Relaxed structures from a DFT study of Mo((CH3)3CN)(N(CH3)2) adsorbed on Mo/N-terminated β-Mo2N(001)

They can include metastable forms and reference structures, such as a clean host or a free molecule. Learned potentials proposed many of the starting structures, and made any amorphous part.

A slab (C6H15Mo73N38), relaxed in rev-vdW-DF2 with the first 72 atoms held:
132
Lattice="12.0037 0 0 -3.0009 9.0027 0 0 0 27.5" pbc="T T F"
Mo 1.511 1.5 6
Mo 7.512 1.5 6
Mo -1.49 4.501 6
Mo 4.511 4.501 6
Mo 1.51 7.502 6
Mo 7.512 7.502 6
N 0.01 0 6.094
N 6.012 0 6.094
N 3.011 3.001 6.094
N 9.013 3.001 6.094
N 0.01 6.002 6.094
N 6.012 6.002 6.094
Mo 4.511 1.5 6.189
Mo 10.513 1.5 6.189
Mo 1.511 4.501 6.189
Mo 7.512 4.501 6.189
Mo -1.49 7.502 6.189
Mo 4.511 7.502 6.189
Mo 3.011 0 7.997
Mo 9.013 0 7.997
Mo 0.01 3.001 7.997
Mo 6.012 3.001 7.997
Mo 3.011 6.002 7.997
Mo 9.013 6.002 7.997
N 1.511 1.5 8.091
N 7.512 1.5 8.091
N -1.49 4.501 8.091
N 4.511 4.501 8.091
N 1.51 7.502 8.091
N 7.512 7.502 8.091
Mo 0.01 0 8.185
Mo 6.012 0 8.185
Mo 3.011 3.001 8.185
Mo 9.013 3.001 8.185
Mo 0.01 6.002 8.185
Mo 6.012 6.002 8.185
Mo 4.511 1.5 9.993
Mo 10.513 1.5 9.993
Mo 1.511 4.501 9.993
Mo 7.512 4.501 9.993
Mo -1.49 7.502 9.993
Mo 4.511 7.502 9.993
N 3.011 0 10.088
N 9.013 0 10.088
N 0.01 3.001 10.088
N 6.012 3.001 10.088
N 3.011 6.002 10.088
N 9.013 6.002 10.088
Mo 1.511 1.5 10.182
Mo 7.512 1.5 10.182
Mo -1.49 4.501 10.182
Mo 4.511 4.501 10.182
Mo 1.51 7.502 10.182
Mo 7.512 7.502 10.182
Mo 0.01 0 11.99
Mo 6.012 0 11.99
Mo 3.011 3.001 11.99
Mo 9.013 3.001 11.99
Mo 0.01 6.002 11.99
Mo 6.012 6.002 11.99
N 4.511 1.5 12.084
N 10.513 1.5 12.084
N 1.511 4.501 12.084
N 7.512 4.501 12.084
N -1.49 7.502 12.084
N 4.511 7.502 12.084
Mo 3.011 0 12.178
Mo 9.013 0 12.178
Mo 0.01 3.001 12.178
Mo 6.012 3.001 12.178
Mo 3.011 6.002 12.178
Mo 9.013 6.002 12.178
N -0.004 0.011 14.049
N 3.027 2.983 14.045
N 0.025 5.992 14.05
N 3.015 9.001 14.048
Mo 1.48 1.503 14.121
N 9.002 3.024 14.051
N 6.013 6.008 14.056
Mo 1.519 7.47 14.121
Mo 4.56 1.538 14.25
Mo 7.499 1.509 14.153
Mo 10.517 1.523 14.249
Mo -1.471 4.513 14.155
Mo 4.524 4.49 14.154
Mo -1.484 7.508 14.236
Mo 7.514 7.527 14.158
Mo 1.511 4.482 14.251
Mo 7.469 4.47 14.257
Mo 4.513 7.503 14.258
Mo 6.041 0 16.045
Mo 9.01 0.005 15.987
Mo 0.008 2.993 15.984
Mo 3.006 3.031 16.039
Mo 6.025 3.014 15.977
Mo 9.005 2.952 16.04
Mo 3.009 6 15.98
Mo 5.965 5.984 16.049
Mo 3.027 0.008 16.061
Mo 8.994 5.994 16.098
Mo -0.096 6.096 16.114
Mo -2.89 8.906 16.113
N 1.492 1.548 16.247
N 1.568 7.468 16.245
N 7.499 1.505 16.346
N 10.507 4.445 16.266
N 4.512 4.484 16.346
N 7.442 7.516 16.265
Mo -1.476 7.512 17.862
N -0.152 8.838 18.102
N 9.051 6.051 18.34
H 5.44 0.695 18.432
H 3.718 2.428 18.401
H 10.469 4.487 18.64
H 7.508 7.491 18.642
H 8.765 4.029 18.956
C 9.516 4.842 19.047
H 7.029 5.794 18.967
C 7.852 6.535 19.052
H 2.109 2.178 19.173
H 2.166 8.108 19.229
C 4.963 0.184 19.294
C 3.451 0.456 19.277
C 3.185 1.97 19.261
H 9.644 5.054 20.126
H 8.072 6.663 20.129
H 5.429 0.585 20.208
H 3.572 2.452 20.174
H 1.711 0.017 20.519
H -0.021 7.745 20.543
C -0.202 8.834 20.525
H 3.209 0.256 21.454

A slab (C6H15Mo73N38), relaxed in rev-vdW-DF2 with the first 72 atoms held:
132
Lattice="12.0037 0 0 -3.0009 9.0027 0 0 0 27.5" pbc="T T F"
Mo 1.511 1.5 6
Mo 7.512 1.5 6
Mo -1.49 4.501 6
Mo 4.511 4.501 6
Mo 1.51 7.502 6
Mo 7.512 7.502 6
N 0.01 0 6.094
N 6.012 0 6.094
N 3.011 3.001 6.094
N 9.013 3.001 6.094
N 0.01 6.002 6.094
N 6.012 6.002 6.094
Mo 4.511 1.5 6.189
Mo 10.513 1.5 6.189
Mo 1.511 4.501 6.189
Mo 7.512 4.501 6.189
Mo -1.49 7.502 6.189
Mo 4.511 7.502 6.189
Mo 3.011 0 7.997
Mo 9.013 0 7.997
Mo 0.01 3.001 7.997
Mo 6.012 3.001 7.997
Mo 3.011 6.002 7.997
Mo 9.013 6.002 7.997
N 1.511 1.5 8.091
N 7.512 1.5 8.091
N -1.49 4.501 8.091
N 4.511 4.501 8.091
N 1.51 7.502 8.091
N 7.512 7.502 8.091
Mo 0.01 0 8.185
Mo 6.012 0 8.185
Mo 3.011 3.001 8.185
Mo 9.013 3.001 8.185
Mo 0.01 6.002 8.185
Mo 6.012 6.002 8.185
Mo 4.511 1.5 9.993
Mo 10.513 1.5 9.993
Mo 1.511 4.501 9.993
Mo 7.512 4.501 9.993
Mo -1.49 7.502 9.993
Mo 4.511 7.502 9.993
N 3.011 0 10.088
N 9.013 0 10.088
N 0.01 3.001 10.088
N 6.012 3.001 10.088
N 3.011 6.002 10.088
N 9.013 6.002 10.088
Mo 1.511 1.5 10.182
Mo 7.512 1.5 10.182
Mo -1.49 4.501 10.182
Mo 4.511 4.501 10.182
Mo 1.51 7.502 10.182
Mo 7.512 7.502 10.182
Mo 0.01 0 11.99
Mo 6.012 0 11.99
Mo 3.011 3.001 11.99
Mo 9.013 3.001 11.99
Mo 0.01 6.002 11.99
Mo 6.012 6.002 11.99
N 4.511 1.5 12.084
N 10.513 1.5 12.084
N 1.511 4.501 12.084
N 7.512 4.501 12.084
N -1.49 7.502 12.084
N 4.511 7.502 12.084
Mo 3.011 0 12.178
Mo 9.013 0 12.178
Mo 0.01 3.001 12.178
Mo 6.012 3.001 12.178
Mo 3.011 6.002 12.178
Mo 9.013 6.002 12.178
N 3.007 3.005 14.025
N 6.027 5.989 14.044
N 3.014 8.998 14.032
N 0.007 -0.001 14.055
Mo 1.527 1.512 14.141
Mo 7.504 1.476 14.136
N 9.015 2.997 14.055
Mo 4.496 4.505 14.075
N 0 6.011 14.057
Mo 4.481 1.48 14.248
Mo -1.497 4.505 14.172
Mo 7.576 4.551 14.232
Mo -1.519 7.472 14.248
Mo 1.513 7.54 14.17
Mo 7.521 7.488 14.158
Mo 10.51 1.496 14.264
Mo 1.512 4.512 14.252
Mo 4.516 7.486 14.257
Mo -0.001 3.001 15.984
Mo 0.021 5.976 16.045
Mo 3.026 5.989 15.966
Mo 6.036 6.038 16.044
Mo 9.017 5.993 15.992
Mo 6.03 8.994 15.976
Mo 8.999 8.981 16.048
Mo 3.116 0.086 16.072
Mo 5.898 2.918 16.128
Mo 9.033 3.017 16.051
N 7.577 1.487 16.237
Mo 3.003 2.938 16.161
N 4.521 4.548 16.193
Mo 2.992 8.989 16.151
N 1.459 1.473 16.252
N 1.505 7.449 16.295
N -1.492 4.514 16.359
N 7.536 7.489 16.353
Mo 4.678 1.704 17.936
N 3.162 2.803 18.212
N 5.987 0.09 18.369
H 0.434 3.26 18.36
H 7.616 1.451 18.622
H 1.478 7.635 18.694
H 1.99 5.113 18.828
H 0.814 1.575 18.878
H 4.994 8.745 18.994
C 7.216 0.53 19.063
H 3.14 7.122 19.124
C 2.428 7.968 19.129
C 0.883 2.634 19.164
C 2.341 3.058 19.393
C 2.395 4.56 19.692
H 3.435 4.88 19.856
H 7.012 0.706 20.137
H 0.279 2.804 20.069
H 2.258 8.255 20.185
H 2.872 1.176 20.366
C 2.923 2.258 20.573
H 1.795 4.81 20.582
H 3.977 2.543 20.742
H 2.37 2.454 21.505

A slab (C6H15Mo73N38), relaxed in rev-vdW-DF2 with the first 72 atoms held:
132
Lattice="12.0037 0 0 -3.0009 9.0027 0 0 0 27.5" pbc="T T F"
Mo 1.511 1.5 6
Mo 7.512 1.5 6
Mo -1.49 4.501 6
Mo 4.511 4.501 6
Mo 1.51 7.502 6
Mo 7.512 7.502 6
N 0.01 0 6.094
N 6.012 0 6.094
N 3.011 3.001 6.094
N 9.013 3.001 6.094
N 0.01 6.002 6.094
N 6.012 6.002 6.094
Mo 4.511 1.5 6.189
Mo 10.513 1.5 6.189
Mo 1.511 4.501 6.189
Mo 7.512 4.501 6.189
Mo -1.49 7.502 6.189
Mo 4.511 7.502 6.189
Mo 3.011 0 7.997
Mo 9.013 0 7.997
Mo 0.01 3.001 7.997
Mo 6.012 3.001 7.997
Mo 3.011 6.002 7.997
Mo 9.013 6.002 7.997
N 1.511 1.5 8.091
N 7.512 1.5 8.091
N -1.49 4.501 8.091
N 4.511 4.501 8.091
N 1.51 7.502 8.091
N 7.512 7.502 8.091
Mo 0.01 0 8.185
Mo 6.012 0 8.185
Mo 3.011 3.001 8.185
Mo 9.013 3.001 8.185
Mo 0.01 6.002 8.185
Mo 6.012 6.002 8.185
Mo 4.511 1.5 9.993
Mo 10.513 1.5 9.993
Mo 1.511 4.501 9.993
Mo 7.512 4.501 9.993
Mo -1.49 7.502 9.993
Mo 4.511 7.502 9.993
N 3.011 0 10.088
N 9.013 0 10.088
N 0.01 3.001 10.088
N 6.012 3.001 10.088
N 3.011 6.002 10.088
N 9.013 6.002 10.088
Mo 1.511 1.5 10.182
Mo 7.512 1.5 10.182
Mo -1.49 4.501 10.182
Mo 4.511 4.501 10.182
Mo 1.51 7.502 10.182
Mo 7.512 7.502 10.182
Mo 0.01 0 11.99
Mo 6.012 0 11.99
Mo 3.011 3.001 11.99
Mo 9.013 3.001 11.99
Mo 0.01 6.002 11.99
Mo 6.012 6.002 11.99
N 4.511 1.5 12.084
N 10.513 1.5 12.084
N 1.511 4.501 12.084
N 7.512 4.501 12.084
N -1.49 7.502 12.084
N 4.511 7.502 12.084
Mo 3.011 0 12.178
Mo 9.013 0 12.178
Mo 0.01 3.001 12.178
Mo 6.012 3.001 12.178
Mo 3.011 6.002 12.178
Mo 9.013 6.002 12.178
N 3.014 2.999 14.049
N 8.999 3.012 14.049
N 0.026 5.984 14.045
N -2.976 8.993 14.05
N 6.013 0.006 14.056
Mo 1.519 1.468 14.121
Mo 10.483 4.505 14.12
N 6.001 6.025 14.051
Mo 7.514 1.525 14.158
Mo 10.52 1.507 14.236
Mo 1.559 4.539 14.25
Mo 4.498 4.51 14.153
Mo 7.516 4.524 14.249
Mo 1.523 7.49 14.155
Mo 7.532 7.514 14.154
Mo 4.513 1.501 14.257
Mo -1.49 7.483 14.251
Mo 4.468 7.47 14.257
Mo 3.041 3 16.045
Mo 6.009 3.007 15.987
Mo 0.005 6.032 16.039
Mo 3.025 6.015 15.977
Mo 6.005 5.952 16.04
Mo 9.01 5.994 15.983
Mo 0.009 9.001 15.98
Mo 2.964 8.985 16.049
Mo 11.909 0.095 16.114
Mo 9.113 2.904 16.113
Mo 0.026 3.01 16.061
Mo 5.994 8.995 16.098
N 1.568 1.467 16.245
N -1.509 4.549 16.246
N 7.442 1.514 16.266
N 4.498 4.506 16.346
N 7.507 7.446 16.265
N 1.511 7.485 16.346
Mo 10.528 1.51 17.862
N -0.153 2.838 18.102
N 9.052 0.048 18.34
H 2.434 3.697 18.439
H 0.714 5.432 18.394
H 7.507 1.487 18.643
H 7.469 7.487 18.64
H 5.764 7.029 18.954
C 6.516 7.841 19.047
H 4.029 8.792 18.964
C 7.852 0.53 19.051
H 2.158 2.113 19.244
H -0.899 5.186 19.158
C 1.954 3.192 19.303
C 0.442 3.465 19.276
C 0.176 4.978 19.253
H 8.07 0.657 20.129
H 6.642 8.053 20.126
H 2.416 3.598 20.217
H 0.558 5.464 20.165
H -0.036 1.756 20.546
C -0.218 2.844 20.523
H 10.698 3.029 20.508
H 0.185 3.273 21.453
